Relaxed crystal structures

Na2Ta3Cl9 (C2/m), relaxed in r2SCAN+rVV10:
{"group": "C2/m", "cell": {"a": 9.434, "b": 15.919, "c": 9.225, "beta": 113.77}, "sites": [["Na", "8j", 0.3851, 0.1608, 0.6533], ["Ta", "4i", 0.1327, 0, 0.8718], ["Ta", "8j", 0.1369, 0.0898, 0.1438], ["Cl", "4g", 0, 0.2152, 0], ["Cl", "4i", 0.3314, 0, 0.3429], ["Cl", "8j", 0.3222, 0.1085, 0.0201], ["Cl", "8j", 0.008, 0.1072, 0.325], ["Cl", "4i", 0.3025, 0, 0.7095], ["Cl", "8j", 0.3135, 0.206, 0.335]]}
